Relaxed surfaces of Nb3Ir2B4 (Immm)

Miller indices refer to the conventional cell with roughly a = 3.4 Å, b = 19.4 Å, c = 3.1 Å. A slab's termination, or an adsorbate's site, needn't be the most stable one. Unless it was free, the lattice is the bulk crystal's, which may come from another functional.

A (121) slab (20 B, 10 Ir and 15 Nb atoms), relaxed in r2SCAN with the first 13 atoms held:
45
Lattice="4.6438 0 0 -0.3113 9.8488 0 0 0 25.1226" pbc="T T F"
Nb 2.944 5.696 10.832
B 0.623 6.48 11.021
B 0.934 0.143 11.865
Nb 3.256 0.928 12.053
Ir 0.934 2.318 12.387
B 4.261 7.097 12.352
Nb 1.939 7.967 12.561
Ir 3.256 3.768 12.735
B 4.261 8.837 12.77
Nb 0.934 5.158 13.07
B 3.256 5.943 13.258
B 3.256 9.454 14.102
Nb 1.245 0.39 14.29
B 0.583 1.246 7.462
Nb 2.838 2.069 7.715
Ir 0.506 3.326 7.835
B 3.872 8.185 7.972
B 4.1 0.041 8.105
Nb 1.49 9.071 8.221
Ir 2.785 4.775 8.402
Nb 0.452 6.226 8.596
B 2.765 7.01 8.568
B 2.996 0.675 9.643
Nb 0.589 1.52 9.809
B 1.687 7.628 10.105
Ir 2.818 2.812 10.264
Nb 4.004 8.522 10.342
Ir 0.492 4.252 10.424
B 1.656 9.37 10.522
B 2.222 6.564 14.6
Ir 3.697 1.834 14.699
Nb -0.126 7.412 14.781
Ir 1.371 3.273 14.858
B 2.191 8.307 15.017
Nb 3.6 4.566 15.314
B 1.194 5.411 15.48
Nb 3.426 9.709 16.526
B 1.113 8.924 16.555
Ir 1.404 1.311 16.72
Nb 2.388 6.864 16.902
B 0.09 6.044 17.017
B 0.006 7.75 17.15
Ir 3.684 2.76 17.288
Nb 1.351 4.017 17.407
B 3.606 4.84 17.66

A (170) slab (20 B, 10 Ir and 15 Nb atoms), relaxed in r2SCAN:
45
Lattice="3.0556 0 0 1.5278 15.5401 0 0 0 24.145" pbc="T T F"
B 3.056 9.311 7.441
Ir 1.528 4.327 7.648
B 1.528 13.579 7.598
B 1.528 8.645 7.691
Ir 3.056 2.07 7.771
Nb 3.056 6.752 7.809
Nb 1.528 11.103 7.91
B 3.056 12.955 8.01
Nb 3.056 15.317 7.967
B 3.056 0.694 9.569
B 3.056 11.875 9.608
Ir 3.056 4.854 9.822
Nb 3.056 9.409 9.828
Nb 1.528 2.597 9.914
Ir 1.528 7.118 9.906
Nb 1.528 13.777 10.02
B 1.528 0.143 10.308
B 1.528 11.283 10.283
B 3.056 3.487 11.65
B 3.056 14.587 11.778
Ir 1.528 9.876 11.975
Nb 3.056 0.984 12.073
Nb 1.528 5.364 12.063
Nb 3.056 12.144 12.082
Ir 3.056 7.632 12.17
B 1.528 2.92 12.367
B 1.528 14.02 12.495
B 1.528 1.824 13.837
B 3.056 6.224 13.862
Nb 3.056 3.73 14.125
Ir 3.056 10.39 14.24
Nb 3.056 14.911 14.231
Nb 1.528 8.098 14.318
Ir 1.528 12.654 14.323
B 1.528 5.632 14.537
B 3.056 1.273 14.576
B 1.528 4.553 16.135
Nb 1.528 2.191 16.179
Nb 3.056 6.405 16.235
Nb 1.528 10.756 16.336
Ir 1.528 15.438 16.374
B 3.056 3.928 16.547
B 3.056 8.862 16.454
Ir 3.056 13.181 16.497
B 1.528 8.197 16.704

A (101) slab (40 B, 20 Ir and 30 Nb atoms), relaxed in r2SCAN with the first 24 atoms held:
90
Lattice="4.6438 0 0 0 19.1525 0 0 0 26.2846" pbc="T T F"
Nb 1.628 0 11.992
B 3.95 0.895 11.992
B 1.628 8.682 11.992
Nb 3.95 9.576 11.992
B 1.628 10.471 11.992
B 3.95 18.258 11.992
B 2.944 1.806 13.142
Nb 0.623 2.613 13.142
Ir 2.944 4.043 13.142
Ir 0.623 5.533 13.142
Nb 2.944 6.964 13.142
B 0.623 7.771 13.142
B 0.623 11.382 13.142
Nb 2.944 12.189 13.142
Ir 0.623 13.619 13.142
Ir 2.944 15.11 13.142
Nb 0.623 16.54 13.142
B 2.944 17.347 13.142
Nb 4.261 0 14.293
B 1.939 0.895 14.293
B 4.261 8.682 14.293
Nb 1.939 9.576 14.293
B 4.261 10.471 14.293
B 1.939 18.258 14.293
B 1.336 8.739 7.511
B 1.336 10.414 7.511
Nb 3.629 9.576 7.602
B 0.212 7.701 8.335
B 0.212 11.452 8.335
Ir 2.508 3.973 8.503
Nb 2.534 6.936 8.547
Nb 2.534 12.216 8.547
Ir 2.508 15.18 8.503
B 2.537 1.852 8.603
Nb 0.169 2.707 8.643
Nb 0.169 16.446 8.643
B 2.537 17.3 8.603
Ir 0.186 5.502 8.669
Ir 0.186 13.65 8.669
B 1.391 0.877 9.556
B 1.391 18.275 9.556
Nb 3.727 0 9.727
B 3.748 8.68 9.706
B 3.748 10.473 9.706
Nb 1.441 9.576 9.757
B 0.325 1.795 10.836
Nb 2.574 2.646 10.832
Ir 2.47 5.451 10.819
Nb 0.29 6.941 10.827
B 2.648 7.75 10.819
B 2.648 11.403 10.819
Nb 0.29 12.211 10.827
Ir 2.47 13.702 10.819
Nb 2.574 16.506 10.832
B 0.325 17.358 10.836
Ir 0.157 4.03 10.956
Ir 0.157 15.123 10.956
Ir 3.41 5.546 15.328
Ir 3.41 13.606 15.328
B 3.242 7.781 15.449
B 3.242 11.371 15.449
B 0.919 1.827 15.466
Nb 3.277 2.635 15.457
Ir 1.097 4.126 15.466
Nb 0.992 6.93 15.452
Nb 0.992 12.222 15.452
Ir 1.097 15.027 15.466
Nb 3.277 16.518 15.457
B 0.919 17.326 15.466
Nb 2.126 0 16.527
B 4.463 0.897 16.579
Nb 4.483 9.576 16.558
B 4.463 18.256 16.579
B 2.175 8.699 16.728
B 2.175 10.454 16.728
Ir 3.381 4.074 17.616
Nb 3.398 6.87 17.642
Nb 3.398 12.283 17.642
Ir 3.381 15.078 17.616
Nb 1.033 2.64 17.737
B 1.03 7.724 17.682
B 1.03 11.429 17.682
Nb 1.033 16.513 17.737
Ir 1.059 5.603 17.781
Ir 1.059 13.549 17.781
B 3.355 1.876 17.95
B 3.355 17.277 17.95
Nb 4.582 0 18.683
B 2.231 0.838 18.773
B 2.231 18.315 18.773
